Relaxed crystal structures

Zn2Sn2As3N (C2), relaxed in HSE06:
{"group": "C2", "cell": {"a": 12.344, "b": 5.638, "c": 5.583, "beta": 116.35}, "sites": [["Zn", "4c", 0.1063, 0, 0.8093], ["Sn", "4c", 0.1168, 0.426, 0.3951], ["As", "2a", 0, 0.723, 0], ["As", "4c", 0.2488, 0.708, 0.7802], ["N", "2b", 0, 0.217, 0.5]]}

MgBeAsN3 (Cc), relaxed in HSE06:
{"group": "Cc", "cell": {"a": 9.321, "b": 5.345, "c": 4.847, "beta": 90.06}, "sites": [["Mg", "4a", 0.167, 0.3252, 0], ["Be", "4a", 0.8276, 0.3482, 0.0241], ["As", "4a", -0.0102, 0.1758, 0.5074], ["N", "4a", 0.1619, 0.2913, 0.4348], ["N", "4a", 0.8491, 0.3587, 0.3792], ["N", "4a", 0.9709, 0.1468, 0.8835]]}

Mg2AsN3 (Cc), relaxed in HSE06:
{"group": "Cc", "cell": {"a": 5.555, "b": 9.949, "c": 5.408, "beta": 105.97}, "sites": [["Mg", "4a", -0.0075, 0.4123, -0.0009], ["Mg", "4a", 0, 0.7498, 0], ["As", "4a", 0.0123, 0.0822, 0.0164], ["N", "4a", 0.3401, 0.0822, 0.1063], ["N", "4a", 0.8814, 0.2274, 0.1087], ["N", "4a", 0.8918, 0.9337, 0.1579]]}

Mg4Zn2As3N9 (Cmc21), relaxed in HSE06:
{"group": "Cmc2_1", "cell": {"a": 9.818, "b": 17.033, "c": 5.076}, "sites": [["Zn", "8b", 0.167, 0.1127, 0.005], ["Mg", "8b", 0.167, 0.4459, 0.0001], ["Mg", "8b", 0.167, 0.7805, 0.0001], ["As", "4a", 0, 0.0547, 0.4934], ["As", "4a", 0, 0.3867, 0.4978], ["As", "4a", 0, 0.724, 0.4978], ["N", "8b", 0.1499, 0.1029, 0.403], ["N", "8b", 0.1495, 0.4366, 0.4082], ["N", "8b", 0.1507, 0.7719, 0.4076], ["N", "4a", 0, 0.0458, 0.8577], ["N", "4a", 0, 0.3758, 0.8608], ["N", "4a", 0, 0.7127, 0.8606]]}

CaMgAsN3 (Cc), relaxed in HSE06:
{"group": "Cc", "cell": {"a": 10.435, "b": 6.023, "c": 5.099, "beta": 89.98}, "sites": [["Ca", "4a", 0.165, 0.3214, 0.98], ["Mg", "4a", 0.8387, 0.3423, 0.0099], ["As", "4a", 0.995, 0.1613, 0.5089], ["N", "4a", 0.1502, 0.2751, 0.4634], ["N", "4a", 0.8681, 0.3315, 0.4127], ["N", "4a", 0.9747, 0.1146, 0.864]]}

ZnBeAsN3 (Cc), relaxed in HSE06:
{"group": "Cc", "cell": {"a": 9.161, "b": 5.278, "c": 4.912, "beta": 90.12}, "sites": [["Zn", "4a", 0.167, 0.3309, 0], ["Be", "4a", 0.8253, 0.3471, 0.0071], ["As", "4a", 0.9896, 0.1751, 0.4921], ["N", "4a", 0.1625, 0.2958, 0.4108], ["N", "4a", 0.8439, 0.3551, 0.3625], ["N", "4a", 0.9739, 0.1511, 0.8655]]}

Zn4Be2As3N9 (Cmc21), relaxed in HSE06:
{"group": "Cmc2_1", "cell": {"a": 9.3, "b": 16.216, "c": 5.01}, "sites": [["Be", "8b", 0.1713, 0.1127, 0.005], ["Zn", "8b", 0.1692, 0.4469, 0.0016], ["Zn", "8b", 0.1737, 0.7841, -0.0005], ["As", "4a", 0, 0.0538, 0.471], ["As", "4a", 0, 0.3838, 0.4899], ["As", "4a", 0, 0.7335, 0.4906], ["N", "8b", 0.1547, 0.1026, 0.3466], ["N", "8b", 0.1626, 0.4328, 0.4011], ["N", "8b", 0.157, 0.7864, 0.4006], ["N", "4a", 0, 0.0539, 0.8467], ["N", "4a", 0, 0.3714, 0.8539], ["N", "4a", 0, 0.7192, 0.8522]]}

Zn4Be2As3N9 (P21), relaxed in HSE06:
{"group": "P2_1", "cell": {"a": 5.369, "b": 5.006, "c": 16.139, "beta": 119.97}, "sites": [["Be", "2a", 0.6623, 0.005, 0.893], ["Be", "2a", 0.3273, 0.0075, 0.3334], ["Zn", "2a", 0.6617, -0.0016, 0.222], ["Zn", "2a", 0.6549, 0.0009, 0.5553], ["Zn", "2a", 0.3558, 0.0008, 0.6756], ["Zn", "2a", 0.3378, -0.0016, 0.0019], ["As", "2a", 0.9867, 0.4844, 0.8911], ["As", "2a", 0.0007, 0.4843, 0.2197], ["As", "2a", 0.0133, 0.492, 0.5606], ["N", "2a", 0.685, 0.3478, 0.8889], ["N", "2a", 0.6633, 0.3992, 0.2055], ["N", "2a", 0.7085, 0.4023, 0.5691], ["N", "2a", 0.2947, 0.352, 0.3226], ["N", "2a", 0.3479, 0.402, 0.6581], ["N", "2a", 0.3017, 0.4001, -0.002], ["N", "2a", 0.9642, 0.8542, 0.8806], ["N", "2a", 0.0239, 0.8549, 0.2183], ["N", "2a", 0.0102, 0.8562, 0.5478]]}

CaZnAsN3 (Cc), relaxed in HSE06:
{"group": "Cc", "cell": {"a": 10.29, "b": 5.925, "c": 5.156, "beta": 90.05}, "sites": [["Ca", "4a", 0.165, 0.3185, 0.98], ["Zn", "4a", 0.8367, 0.3441, 0.0164], ["As", "4a", 0.9935, 0.1624, 0.505], ["N", "4a", 0.1506, 0.2769, 0.4591], ["N", "4a", 0.8674, 0.3379, 0.402], ["N", "4a", 0.9702, 0.1157, 0.8562]]}

Mg4Zn2As3N9 (Cmc21), relaxed in HSEsol:
{"group": "Cmc2_1", "cell": {"a": 9.763, "b": 16.934, "c": 5.038}, "sites": [["Zn", "8b", 0.1669, 0.1124, 0.005], ["Mg", "8b", 0.1669, 0.4459, -0.0001], ["Mg", "8b", 0.1673, 0.7807, -0.0002], ["As", "4a", 0, 0.0545, 0.4945], ["As", "4a", 0, 0.3864, 0.4988], ["As", "4a", 0, 0.7245, 0.4989], ["N", "8b", 0.1499, 0.1026, 0.4024], ["N", "8b", 0.1497, 0.4363, 0.4093], ["N", "8b", 0.1508, 0.7726, 0.4088], ["N", "4a", 0, 0.0461, 0.8596], ["N", "4a", 0, 0.3753, 0.8621], ["N", "4a", 0, 0.713, 0.8618]]}
